Relaxed point defects in Al2GeMgN4 (Pmn21)

Each is one defect in a periodic cell, named by the atoms that it adds and removes. Nearby atoms may have rearranged, and its site needn't be the most stable one. Unless it was free, the lattice is the bulk crystal's, which may come from another functional.

N in place of one Al atom (Al15Ge8Mg8N33, charge -2), loosely relaxed in r2SCAN+rVV10:
64
Lattice="6.3817 5.4366 -5.0698 6.3817 -5.4366 -5.0698 -6.3817 5.4366 -5.0698" pbc="T T T"
N 6.401 4.35 -13.316
Al 4.794 3.632 -12.665
Al 7.999 3.617 -12.657
Ge 3.198 6.387 -12.665
N 1.533 3.832 -10.864
N 9.462 1.104 -10.801
N 4.927 3.612 -10.782
N 7.869 3.601 -10.774
N 3.205 6.525 -10.793
N 1.464 8.997 -10.796
N 3.265 1.161 -10.663
N 6.385 0.881 -10.636
Mg 3.211 4.531 -10.169
Al 7.925 1.843 -10.128
Al 4.857 1.865 -10.087
Ge 0.032 4.447 -10.147
Ge 6.395 4.546 -10.143
Al 1.579 7.248 -10.142
N 2.005 1.019 -9.797
N 1.892 1.78 -8.474
N 6.398 -1.06 -8.303
N -1.727 1.906 -8.252
N 0.005 4.342 -8.253
N 6.4 4.401 -8.268
N 1.714 7.298 -8.265
N 4.756 1.849 -8.215
N 8.08 1.869 -8.245
N -1.725 7.289 -8.185
N 9.607 -0.856 -8.133
N 3.239 4.575 -8.066
N 3.24 -0.911 -7.997
Mg 0.058 0.935 -7.853
Al 1.647 3.577 -7.752
Mg 0.008 6.329 -7.667
Al 4.821 -1.838 -7.602
Al 7.996 -1.785 -7.577
Ge 3.27 0.913 -7.556
Mg 6.42 0.873 -7.56
Al 4.823 3.618 -7.564
Al 7.98 3.635 -7.587
Al -1.618 3.651 -7.582
Ge 3.209 6.404 -7.593
Ge -3.254 6.46 -7.493
N 1.491 3.55 -5.823
N 5.912 -4.775 -5.651
N 4.886 -1.864 -5.72
N 3.178 1.036 -5.674
N 4.869 3.465 -5.704
N -1.529 3.625 -5.709
N 0.011 0.913 -5.628
N 6.341 0.879 -5.463
Mg 3.226 4.553 -5.178
Al 4.705 -3.622 -5.073
Mg 3.198 -0.913 -5.074
Al 1.587 1.829 -5.073
Al -1.584 1.85 -5.1
Ge 0.006 4.486 -5.107
Ge 6.338 4.472 -5.072
Al 4.763 1.783 -5.003
Mg -3.292 4.62 -5.01
N -1.692 1.863 -3.222
N 1.672 1.89 -3.19
N 3.175 -0.815 -2.956
Mg -0.002 0.935 -2.47

N in place of one Al atom (Al15Ge8Mg8N33, charge -4), loosely relaxed in r2SCAN+rVV10:
64
Lattice="6.3817 5.4366 -5.0698 6.3817 -5.4366 -5.0698 -6.3817 5.4366 -5.0698" pbc="T T T"
N 6.393 4.341 -13.331
Al 4.782 3.616 -12.685
Al 7.984 3.607 -12.652
Ge 3.178 6.38 -12.64
N 3.477 0.976 -10.891
N 1.528 3.819 -10.92
N 9.511 1.127 -10.786
N 4.896 3.621 -10.807
N 7.833 3.579 -10.77
N 3.195 6.513 -10.766
N 1.475 8.974 -10.817
N 6.409 0.91 -10.631
Al 4.863 1.876 -10.155
Al 7.947 1.833 -10.116
Ge 0.057 4.451 -10.149
Mg 3.175 4.491 -10.146
Ge 6.366 4.528 -10.117
Al 1.575 7.24 -10.134
N 2.429 1.014 -9.792
N 4.738 1.9 -8.294
N -1.7 7.306 -8.251
N 1.696 7.281 -8.254
N 6.336 -1.035 -8.248
N 8.058 1.839 -8.235
N -1.749 1.885 -8.248
N -0.014 4.393 -8.246
N 6.383 4.381 -8.246
N 9.612 -0.848 -8.115
N 3.202 -0.989 -7.98
Ge 3.079 0.978 -7.973
N 3.196 4.579 -8.04
Mg -0.028 0.898 -7.745
Mg -0.022 6.35 -7.655
Al 4.784 -1.833 -7.561
Al 7.981 -1.817 -7.641
Mg 6.343 0.898 -7.558
Al -1.623 3.647 -7.603
Al 4.789 3.604 -7.566
Al 7.979 3.619 -7.613
Ge 3.203 6.409 -7.58
N 1.593 1.899 -7.451
Al 1.571 3.677 -7.521
N 6.039 -4.719 -5.656
N 4.917 -1.88 -5.693
N 3.294 0.985 -5.737
N 4.891 3.505 -5.71
N -1.501 3.586 -5.721
N 1.5 3.762 -5.629
N -0.077 0.86 -5.548
N 6.377 0.883 -5.483
Al 1.643 1.828 -5.452
Mg 3.202 -0.896 -5.182
Al 4.765 -3.624 -5.066
Al -1.588 1.832 -5.063
Al 4.766 1.772 -5.069
Ge 6.378 4.498 -5.089
Mg 3.259 4.582 -5.118
Ge -0.034 4.538 -5.038
Mg -3.263 4.551 -5.035
N 1.689 1.887 -3.317
N -1.698 1.861 -3.192
N 3.164 -0.883 -3.053
Ge 3.141 0.983 -2.581
Mg 0.039 0.945 -2.535

N in place of one Al atom (Al15Ge8Mg8N33, charge -6), loosely relaxed in r2SCAN+rVV10:
64
Lattice="6.3817 5.4366 -5.0698 6.3817 -5.4366 -5.0698 -6.3817 5.4366 -5.0698" pbc="T T T"
N 6.44 4.313 -13.292
Al 4.811 3.6 -12.692
Al 7.992 3.592 -12.616
N 3.347 0.951 -10.811
N 9.546 1.193 -10.778
N 4.85 3.571 -10.783
N 1.487 8.958 -10.774
N 7.865 3.599 -10.744
N 3.209 6.411 -10.716
N 6.408 0.989 -10.596
Mg 2.96 4.317 -10.341
Al 4.784 1.783 -10.13
Al 7.955 1.832 -10.092
Ge 6.336 4.478 -10.105
Al 1.615 7.191 -10.119
N 1.37 3.364 -9.601
N 6.101 -1.055 -8.571
Al 7.958 -1.743 -8.37
N 9.9 -0.828 -8.412
N 4.694 1.8 -8.233
N -1.764 1.864 -8.235
N 8.09 1.855 -8.232
N 6.383 4.329 -8.23
N -1.693 7.288 -8.205
N 1.733 7.29 -8.237
N 3.14 -0.905 -8.031
Al 1.538 3.561 -7.853
N 3.247 4.542 -7.796
Al 4.755 -1.858 -7.706
Mg -0.033 0.901 -7.723
Mg 6.49 0.701 -7.621
Al 4.815 3.537 -7.561
Al 7.994 3.585 -7.578
Mg 0.004 6.351 -7.634
Ge 3.209 6.378 -7.556
Ge 9.476 0.757 -7.544
Ge 3.24 0.899 -7.467
Al -1.68 3.56 -7.49
Ge -3.219 6.394 -7.541
N -0.053 4.405 -7.438
N 1.682 1.798 -7.346
N 7.969 -0.78 -6.836
N 5.004 -1.903 -5.825
N -1.711 3.443 -5.65
N 4.949 3.391 -5.722
N 6.139 -4.767 -5.567
N 3.347 0.878 -5.585
Ge 6.698 -1.063 -5.52
N -0.081 0.813 -5.524
N 6.393 0.847 -5.378
Ge -0.117 4.484 -5.409
Mg 3.321 4.582 -5.365
Al 1.634 1.757 -5.344
N 1.56 3.639 -5.25
Mg 3.297 -1.027 -5.05
Al 4.835 -3.627 -5.031
Al -1.62 1.744 -5.027
Al 4.832 1.717 -4.972
Ge 6.351 4.409 -5.045
Mg -3.262 4.565 -5.046
N 1.704 1.772 -3.285
N -1.69 1.787 -3.164
N 3.166 -0.903 -2.998
Mg 0.055 0.915 -2.479

N in place of one Al atom (Al15Ge8Mg8N33, charge +3, atomic moments summing to 0.7 μB), loosely relaxed in r2SCAN+rVV10:
64
Lattice="6.3817 5.4366 -5.0698 6.3817 -5.4366 -5.0698 -6.3817 5.4366 -5.0698" pbc="T T T"
N 6.399 4.376 -13.313
Al 4.796 3.624 -12.666
Al 7.99 3.598 -12.657
Ge 3.181 6.395 -12.657
N 9.533 1.035 -10.79
N 4.92 3.57 -10.796
N 7.887 3.573 -10.782
N 3.193 6.506 -10.79
N 1.473 8.988 -10.786
N 1.624 3.252 -10.667
N 6.364 0.843 -10.596
N 2.997 1.301 -10.629
Mg 3.308 4.598 -10.162
Al 7.961 1.813 -10.13
Al 4.903 1.876 -10.083
Ge 6.41 4.498 -10.143
Al 1.605 7.235 -10.116
Ge -0.022 9.817 -10.106
N 2.107 2.154 -10.007
Ge -0.047 4.43 -10.042
N 1.854 1.979 -8.675
N 8.09 1.864 -8.256
N 6.378 4.369 -8.27
N 6.426 -1.096 -8.21
N -1.716 1.889 -8.243
N 4.719 1.855 -8.244
N -0.009 4.355 -8.21
N -1.728 7.286 -8.236
N 1.693 7.285 -8.245
N 3.201 -0.89 -8.093
N 3.206 4.569 -8.094
N 9.568 -0.882 -8.027
Mg -0.026 0.908 -7.706
Al 8.022 -1.876 -7.645
Al 4.803 -1.848 -7.616
Ge 3.295 0.887 -7.637
Mg 6.428 0.876 -7.613
Al 4.793 3.625 -7.592
Al 7.956 3.61 -7.591
Al 1.619 3.72 -7.611
Mg -0.007 6.349 -7.621
Ge 3.187 6.398 -7.594
Al -1.615 3.624 -7.538
N 3.16 1.055 -5.785
N 1.484 3.547 -5.763
N 4.92 -1.886 -5.721
N 4.872 3.511 -5.717
N -1.507 3.613 -5.672
N 6.083 -4.743 -5.63
N 0.001 0.877 -5.602
N 6.416 0.779 -5.513
Mg 3.185 -0.916 -5.079
Al -1.591 1.829 -5.074
Al 1.569 1.803 -5.107
Al 4.784 1.767 -5.072
Mg -3.244 4.528 -5.095
Mg 3.188 4.506 -5.091
Al 4.693 -3.616 -5.039
Ge 0.01 4.463 -5.037
N -1.708 1.847 -3.196
N 1.667 1.841 -3.223
N 3.181 -0.823 -2.901
Mg -0.019 0.89 -2.598
Ge 3.136 0.999 -2.567

N in place of one Al atom (Al15Ge8Mg8N33, charge -1, atomic moments summing to 0.7 μB), loosely relaxed in r2SCAN+rVV10:
64
Lattice="6.3817 5.4366 -5.0698 6.3817 -5.4366 -5.0698 -6.3817 5.4366 -5.0698" pbc="T T T"
N 6.396 4.351 -13.32
Al 4.786 3.639 -12.664
Al 7.992 3.614 -12.661
Ge 3.195 6.391 -12.67
N 9.493 1.087 -10.801
N 4.919 3.616 -10.782
N 7.87 3.599 -10.778
N 1.525 3.795 -10.845
N 3.195 6.534 -10.799
N 1.454 9.003 -10.793
N 6.369 0.88 -10.634
N 3.21 1.198 -10.623
Ge 0.024 4.452 -10.154
Mg 3.201 4.547 -10.182
Al 7.938 1.836 -10.137
Al 4.865 1.891 -10.074
Ge 6.394 4.541 -10.143
Al 1.572 7.249 -10.139
N 2.045 1.027 -9.761
N 1.907 1.761 -8.481
N 6.397 -1.065 -8.303
N -1.725 1.898 -8.259
N 8.079 1.868 -8.255
N 0.005 4.336 -8.261
N 6.394 4.403 -8.267
N 1.709 7.296 -8.26
N 4.761 1.856 -8.206
N -1.748 7.285 -8.168
N 9.595 -0.857 -8.121
N 3.235 4.573 -8.08
N 3.233 -0.905 -8.035
Mg 0.039 0.928 -7.82
Al 1.648 3.598 -7.758
Mg 0 6.325 -7.669
Al 4.818 -1.844 -7.609
Al 7.989 -1.786 -7.566
Mg 6.429 0.871 -7.565
Al -1.609 3.637 -7.59
Al 4.816 3.63 -7.566
Al 7.966 3.625 -7.588
Ge 3.203 6.399 -7.598
Ge 3.313 0.895 -7.542
Ge -3.271 6.433 -7.517
N 1.485 3.545 -5.832
N 4.878 -1.857 -5.727
N 3.172 1.047 -5.689
N 4.858 3.504 -5.699
N -1.52 3.619 -5.718
N 6.072 -4.695 -5.607
N 0.01 0.908 -5.625
N 6.332 0.887 -5.464
Mg 3.191 4.542 -5.157
Al 4.735 -3.622 -5.08
Mg 3.194 -0.916 -5.068
Al -1.588 1.841 -5.102
Al 1.577 1.831 -5.075
Mg -3.262 4.544 -5.054
Ge 0.006 4.483 -5.107
Ge 6.334 4.486 -5.072
Al 4.761 1.804 -5.003
N -1.696 1.857 -3.224
N 1.673 1.887 -3.188
N 3.172 -0.826 -2.944
Mg -0.01 0.933 -2.489

N in place of one Al atom (Al15Ge8Mg8N33, charge -3, atomic moments summing to 0.7 μB), loosely relaxed in r2SCAN+rVV10:
64
Lattice="6.3817 5.4366 -5.0698 6.3817 -5.4366 -5.0698 -6.3817 5.4366 -5.0698" pbc="T T T"
N 6.389 4.339 -13.336
Al 4.779 3.628 -12.682
Al 7.976 3.612 -12.653
Ge 3.176 6.39 -12.646
N 1.532 3.753 -10.881
N 3.41 1.092 -10.842
N 9.519 1.121 -10.791
N 4.908 3.636 -10.806
N 7.844 3.589 -10.77
N 3.191 6.525 -10.771
N 1.451 8.958 -10.822
N 6.404 0.911 -10.635
Mg 3.178 4.514 -10.161
Al 7.954 1.837 -10.125
Al 4.902 1.907 -10.141
Ge 0.057 4.438 -10.147
Ge 6.377 4.544 -10.123
Al 1.564 7.229 -10.133
N 2.494 0.849 -9.827
N -1.753 1.891 -8.253
N 4.715 1.899 -8.292
N 1.695 7.291 -8.254
N 6.343 -1.029 -8.24
N 8.054 1.844 -8.245
N -0.016 4.395 -8.248
N 6.376 4.389 -8.249
N -1.722 7.304 -8.235
N 9.601 -0.845 -8.101
N 3.196 4.59 -8.053
N 3.198 -0.967 -8.01
Mg -0.027 0.904 -7.778
Ge 3.125 0.959 -7.84
Mg -0.022 6.352 -7.663
Al 4.786 -1.827 -7.563
Al 7.979 -1.819 -7.621
Mg 6.347 0.908 -7.561
Al -1.611 3.643 -7.607
Al 4.777 3.619 -7.574
Al 7.963 3.615 -7.613
Ge 3.201 6.414 -7.586
N 1.61 1.907 -7.527
Al 1.577 3.69 -7.537
N 3.284 0.982 -5.755
N 4.908 -1.876 -5.697
N 4.875 3.508 -5.714
N -1.488 3.595 -5.725
N 6.09 -4.698 -5.619
N -0.064 0.873 -5.57
N 1.499 3.755 -5.645
N 6.367 0.871 -5.483
Al 1.625 1.841 -5.462
Al 4.768 -3.625 -5.07
Mg 3.204 -0.903 -5.147
Al -1.58 1.829 -5.07
Al 4.764 1.775 -5.063
Mg -3.245 4.416 -5.053
Ge 6.363 4.489 -5.092
Mg 3.245 4.584 -5.106
Ge -0.021 4.54 -5.03
N 1.679 1.889 -3.325
N -1.699 1.871 -3.197
N 3.162 -0.875 -3.016
Ge 3.116 0.983 -2.596
Mg 0.032 0.951 -2.521

N in place of one Al atom (Al15Ge8Mg8N33, charge -5, atomic moments summing to 0.7 μB), loosely relaxed in r2SCAN+rVV10:
64
Lattice="6.3817 5.4366 -5.0698 6.3817 -5.4366 -5.0698 -6.3817 5.4366 -5.0698" pbc="T T T"
N 6.431 4.307 -13.295
Al 4.812 3.598 -12.673
Al 7.995 3.592 -12.621
N 3.341 0.952 -10.806
N 9.546 1.165 -10.767
N 4.857 3.569 -10.774
N 3.186 6.39 -10.765
N 1.488 8.949 -10.774
N 7.868 3.59 -10.747
N 6.408 0.981 -10.601
Mg 3.019 4.353 -10.275
Al 4.782 1.781 -10.131
Al 7.954 1.827 -10.097
Ge 6.347 4.475 -10.103
Al 1.606 7.189 -10.118
Ge -0.023 9.847 -10.117
N 1.405 3.409 -9.648
N 6.131 -1.041 -8.536
Al 8.007 -1.802 -8.394
N 9.832 -0.842 -8.329
N 4.694 1.809 -8.234
N 8.1 1.846 -8.232
N -1.729 1.878 -8.24
N 6.394 4.328 -8.228
N -1.705 7.295 -8.201
N 1.746 7.287 -8.24
N 3.148 -0.905 -8.037
Al 1.563 3.572 -7.873
N 3.26 4.547 -7.849
Al 4.751 -1.864 -7.696
Mg -0.006 0.891 -7.744
Mg 6.458 0.761 -7.602
Ge 9.558 0.843 -7.596
Al 4.82 3.545 -7.562
Al 7.998 3.586 -7.576
Mg 0.003 6.36 -7.649
Ge 3.242 0.901 -7.478
Al -1.663 3.576 -7.474
N -0.035 4.405 -7.456
Ge -3.214 6.383 -7.534
Ge 3.214 6.374 -7.55
N 1.687 1.81 -7.379
N 7.729 -0.852 -6.878
N 4.954 -1.912 -5.804
N 4.942 3.406 -5.717
N 3.341 0.881 -5.597
N -1.678 3.448 -5.618
N 6.154 -4.756 -5.549
Ge 6.598 -1.062 -5.453
N -0.085 0.805 -5.544
N 6.375 0.851 -5.358
Al 1.63 1.741 -5.365
Ge -0.078 4.495 -5.425
N 1.576 3.629 -5.262
Mg 3.33 4.58 -5.327
Al 4.828 -3.635 -5.044
Mg 3.271 -1.016 -5.038
Al -1.622 1.727 -5.031
Al 4.813 1.73 -4.967
Mg -3.261 4.564 -5.047
N 1.712 1.743 -3.303
N -1.684 1.783 -3.164
N 3.18 -0.915 -2.984
Mg 0.064 0.909 -2.47

N in place of one Ge atom (Al16Ge7Mg8N33, charge -1), loosely relaxed in r2SCAN+rVV10:
64
Lattice="6.3817 5.4366 -5.0698 6.3817 -5.4366 -5.0698 -6.3817 5.4366 -5.0698" pbc="T T T"
N 6.383 4.344 -13.304
Al 4.773 3.609 -12.634
Al 7.995 3.609 -12.636
Ge 3.15 6.384 -12.634
N 3.194 1.095 -10.777
N 9.574 1.093 -10.778
N 4.87 3.611 -10.755
N 7.898 3.611 -10.756
N 3.197 6.535 -10.768
N 1.566 9.133 -10.795
N 6.384 0.877 -10.711
N 1.263 3.5 -10.676
Al 4.823 1.825 -10.154
Al 7.946 1.825 -10.155
Mg 3.07 4.549 -10.19
Al 1.566 1.744 -10.094
N 0.005 4.102 -10.11
Ge 6.385 4.497 -10.11
Al 1.612 7.36 -10.146
Ge 0.003 9.881 -10.124
N 0.003 4.123 -8.578
N 6.384 -1.02 -8.258
N 4.706 1.86 -8.254
N 8.063 1.861 -8.255
N -1.754 7.328 -8.252
N 1.759 7.328 -8.253
N -1.723 1.789 -8.232
N 1.729 1.789 -8.232
N 6.384 4.379 -8.238
Mg 0.003 6.249 -8.227
N 3.175 4.573 -8.099
N 3.252 -0.895 -7.985
N 9.516 -0.895 -7.983
Al -1.594 3.575 -7.679
Al 1.6 3.575 -7.679
Mg 0.002 0.88 -7.618
Ge 3.236 0.947 -7.564
Al 4.771 3.633 -7.605
Al 7.998 3.633 -7.605
Ge -3.195 6.397 -7.59
Ge 3.199 6.396 -7.591
Al 4.866 -1.824 -7.526
Al 7.902 -1.823 -7.525
Mg 6.385 0.92 -7.423
N -1.46 3.589 -5.776
N 1.466 3.589 -5.776
N 3.191 1.097 -5.697
N 4.821 3.696 -5.724
N 5.119 -1.938 -5.609
N 6.384 -4.617 -5.507
N 0.003 0.879 -5.525
N 6.385 1.236 -5.421
Mg 3.317 -0.888 -5.118
Al -1.578 1.838 -5.062
Al 1.583 1.837 -5.063
Al 4.776 1.924 -5.076
Ge 0.003 4.532 -5.087
Mg -3.125 4.563 -5.062
Mg 3.13 4.563 -5.062
Al 4.821 -3.693 -5.025
N -1.674 1.872 -3.165
N 1.679 1.873 -3.165
N 3.212 -0.863 -3.028
Mg 0.003 0.891 -2.53

N in place of one Ge atom (Al16Ge7Mg8N33, charge -3), loosely relaxed in r2SCAN+rVV10:
64
Lattice="6.3817 5.4366 -5.0698 6.3817 -5.4366 -5.0698 -6.3817 5.4366 -5.0698" pbc="T T T"
N 6.384 4.364 -13.309
Ge 3.183 6.407 -12.658
Al 4.765 3.63 -12.641
Al 8.003 3.63 -12.642
N 1.309 3.527 -10.926
N 3.17 1.108 -10.761
N 9.599 1.107 -10.76
N 4.852 3.631 -10.761
N 7.917 3.63 -10.761
N 3.182 6.492 -10.79
N 1.537 9.075 -10.802
N 6.385 1 -10.644
Mg 2.994 4.525 -10.214
Al 1.584 7.292 -10.156
Al 4.806 1.843 -10.134
Al 7.964 1.843 -10.134
Al 1.467 1.869 -10.137
N 0 3.516 -10.115
Ge 6.384 4.497 -10.129
N 6.385 -1.017 -8.444
N -1.703 1.874 -8.254
N 1.708 1.875 -8.253
N 6.384 4.369 -8.255
N -1.763 7.352 -8.26
N 1.768 7.352 -8.26
N 4.691 1.869 -8.244
N 8.079 1.869 -8.244
N 3.174 4.577 -8.094
N 3.207 -0.863 -8.033
N 9.56 -0.863 -8.031
Mg 0.003 6.331 -7.988
Al 4.877 -1.809 -7.707
Al 7.89 -1.809 -7.705
Mg 0.002 0.931 -7.649
Ge 3.204 0.97 -7.588
Al 4.768 3.631 -7.611
Al 8.001 3.631 -7.611
Ge -3.197 6.401 -7.573
Ge 3.202 6.402 -7.573
Mg 6.385 0.839 -7.487
Al -1.594 3.625 -7.53
Al 1.6 3.625 -7.529
N 0.003 4.446 -7.503
N 5.077 -1.91 -5.86
N 3.206 1.055 -5.72
N 4.85 3.639 -5.733
N 6.384 -4.662 -5.558
N 0.003 0.877 -5.553
N -1.609 3.531 -5.63
N 1.615 3.531 -5.629
N 6.385 1.094 -5.446
Ge 0.003 4.527 -5.41
Al 4.92 -3.567 -5.068
Mg 3.393 -0.912 -5.144
Al -1.611 1.795 -5.054
Al 1.617 1.795 -5.052
Al 4.804 1.855 -5.085
Ge 6.385 4.436 -5.071
Mg -3.199 4.585 -5.05
Mg 3.204 4.584 -5.049
N -1.68 1.817 -3.194
N 1.685 1.817 -3.193
N 3.213 -0.86 -3.024
Mg 0.002 0.889 -2.548

N in place of one Ge atom (Al16Ge7Mg8N33, charge -5), loosely relaxed in r2SCAN+rVV10:
64
Lattice="6.3817 5.4366 -5.0698 6.3817 -5.4366 -5.0698 -6.3817 5.4366 -5.0698" pbc="T T T"
N 6.404 4.341 -13.286
Al 4.768 3.635 -12.612
Al 8.046 3.638 -12.647
Ge 3.179 6.373 -12.612
N 1.597 3.535 -10.929
N 9.599 1.067 -10.763
N 7.931 3.615 -10.76
N 1.53 9.068 -10.8
N 6.416 0.993 -10.691
N 3.234 1.09 -10.746
N 4.911 3.613 -10.732
N 3.191 6.486 -10.741
Al 1.584 1.933 -10.162
Mg 3.097 4.517 -10.176
Al 4.863 1.808 -10.099
Al 7.968 1.818 -10.103
Ge 6.419 4.493 -10.108
Al 1.631 7.321 -10.103
Ge 0.03 9.894 -10.108
N 6.449 -1.074 -8.537
N 1.73 1.888 -8.268
N 3.13 -0.817 -8.23
N 4.747 1.816 -8.193
N 8.086 1.839 -8.21
N 6.406 4.372 -8.233
N -1.783 7.369 -8.231
N 1.831 7.359 -8.223
N 9.602 -0.858 -8.075
N -1.661 1.719 -8.141
N 3.251 4.565 -8.074
Mg 0.026 6.357 -8.068
Al -1.498 3.654 -8.034
Al 4.83 -1.775 -7.876
Al 7.943 -1.827 -7.65
Mg 0.068 0.903 -7.621
Ge 3.214 0.943 -7.604
Al 1.651 3.632 -7.567
Al 4.819 3.588 -7.588
Al 8.007 3.6 -7.595
N 0.069 4.465 -7.585
Ge 3.246 6.389 -7.57
Ge -3.202 6.415 -7.545
Mg 6.234 0.398 -7.055
N 4.939 -1.24 -6.192
N 3.182 1.104 -5.724
N -1.552 3.524 -5.702
N 1.643 3.525 -5.689
N 4.879 3.657 -5.714
N 6.41 -4.603 -5.507
N 0.035 0.863 -5.54
Ge 0.023 4.51 -5.474
N 6.4 1.167 -5.205
Mg -3.155 4.565 -5.214
Mg 3.306 -0.871 -5.11
Al -1.574 1.817 -5.1
Mg 3.2 4.559 -5.051
Al 1.612 1.825 -5.045
Al 4.774 1.883 -5.04
Al 4.827 -3.697 -4.943
N 5.005 -1.941 -4.886
N -1.646 1.806 -3.202
N 1.684 1.812 -3.193
N 3.155 -0.823 -2.976
Mg 0.023 0.907 -2.515

N in place of one Ge atom (Al16Ge7Mg8N33, charge -7), loosely relaxed in r2SCAN+rVV10:
64
Lattice="6.3817 5.4366 -5.0698 6.3817 -5.4366 -5.0698 -6.3817 5.4366 -5.0698" pbc="T T T"
N 6.328 4.252 -13.261
Al 4.621 3.578 -12.551
Al 7.969 3.562 -12.602
Ge 3.172 6.429 -12.625
N 1.908 3.069 -11.12
N 9.556 1.028 -10.778
N 3.355 6.568 -10.782
N 1.491 8.972 -10.806
N 6.396 0.941 -10.663
N 4.843 3.6 -10.687
N 7.846 3.579 -10.741
N 0.92 5.659 -10.742
Mg 2.728 4.609 -10.219
Al 1.713 1.666 -10.104
Al 7.966 1.814 -10.131
Ge 6.355 4.503 -10.111
Al 1.639 7.195 -10.131
Ge -0.022 9.804 -10.079
Al 4.878 1.837 -9.974
N 3.368 0.869 -9.872
N 6.322 -1.036 -8.365
N -1.716 1.83 -8.27
N 8.056 1.862 -8.257
N 1.641 1.881 -8.179
N 6.393 4.448 -8.218
N -1.97 7.335 -8.187
N 1.754 7.29 -8.236
N 9.537 -0.799 -8.088
N 4.899 1.923 -8.069
N 3.188 4.553 -8.094
N 3.158 -1.007 -7.983
N -0.019 4.395 -7.959
Mg -0.131 6.327 -8.04
Ge 3.262 0.931 -7.866
Mg -0.03 0.859 -7.752
Al 7.917 -1.856 -7.694
Al -1.587 3.634 -7.678
Al 4.813 -1.875 -7.568
Al 8.015 3.642 -7.637
Al 1.536 3.652 -7.619
Al 4.792 3.664 -7.563
Ge 3.216 6.368 -7.591
Mg 6.443 0.793 -7.361
N 3.153 1.046 -5.877
N 4.859 -1.994 -5.806
N -0.004 0.821 -5.681
N -1.504 3.528 -5.727
N 1.526 3.616 -5.74
N 4.803 3.638 -5.683
N 6.383 -4.676 -5.396
Al 1.576 1.806 -5.288
Mg 3.33 -0.907 -5.211
Ge -0.022 4.53 -5.21
Al 4.811 -3.587 -5.066
N 6.19 1.127 -5.128
Al -1.482 1.802 -5.065
Mg 3.145 4.559 -5.055
Al 4.591 1.844 -5.023
Mg -3.176 4.398 -5.036
N 1.541 1.918 -3.503
N 3.199 -0.99 -3.159
N -1.635 1.772 -3.194
Ge 2.843 0.935 -2.442
Mg 0.116 0.977 -2.429

N in place of one Ge atom (Al16Ge7Mg8N33, charge -2, atomic moments summing to 0.7 μB), relaxed in r2SCAN+rVV10:
64
Lattice="6.3817 5.4366 -5.0698 6.3817 -5.4366 -5.0698 -6.3817 5.4366 -5.0698" pbc="T T T"
N 6.384 4.375 -13.3
Al 4.768 3.634 -12.636
Al 8 3.634 -12.636
Ge 3.174 6.411 -12.649
N 1.251 3.515 -10.93
N 3.185 1.107 -10.769
N 9.584 1.107 -10.769
N 4.852 3.63 -10.756
N 7.917 3.63 -10.756
N 3.177 6.494 -10.782
N 1.53 9.082 -10.796
N 6.385 0.987 -10.659
Mg 3.01 4.525 -10.204
Al 1.573 7.293 -10.151
Al 1.539 1.814 -10.126
Al 4.818 1.844 -10.133
Al 7.952 1.844 -10.132
Ge 6.384 4.501 -10.123
Ge 0.003 9.885 -10.126
N 6.384 -1.001 -8.445
N -1.712 1.876 -8.256
N 1.717 1.876 -8.256
N -1.758 7.357 -8.26
N 1.763 7.357 -8.259
N 4.694 1.874 -8.243
N 8.075 1.874 -8.243
N 6.384 4.376 -8.249
N 3.174 4.578 -8.091
N 3.217 -0.861 -8.019
N 9.551 -0.861 -8.018
Mg 0.003 6.332 -7.973
Al 4.876 -1.801 -7.749
Al 7.892 -1.801 -7.749
Mg 0.003 0.938 -7.64
Ge 3.213 0.975 -7.58
Al 4.772 3.636 -7.607
Al 7.996 3.637 -7.607
N 0.003 4.422 -7.582
Ge -3.187 6.402 -7.585
Ge 3.192 6.402 -7.585
Mg 6.384 0.861 -7.495
Al -1.602 3.625 -7.522
Al 1.608 3.625 -7.522
N 5.135 -1.922 -5.861
N 3.21 1.056 -5.712
N 4.858 3.645 -5.726
N -1.598 3.536 -5.627
N 1.604 3.536 -5.627
N 6.385 -4.625 -5.525
N 0.003 0.88 -5.546
N 6.384 1.053 -5.442
Ge 0.003 4.529 -5.4
N 6.383 -1.929 -5.159
Al 4.848 -3.623 -5.056
Mg 3.376 -0.911 -5.134
Al 4.814 1.856 -5.082
Al -1.608 1.793 -5.048
Al 1.613 1.793 -5.047
Mg -3.197 4.577 -5.048
Mg 3.202 4.577 -5.048
N -1.679 1.822 -3.179
N 1.684 1.823 -3.179
N 3.213 -0.858 -3.021
Mg 0.003 0.887 -2.538
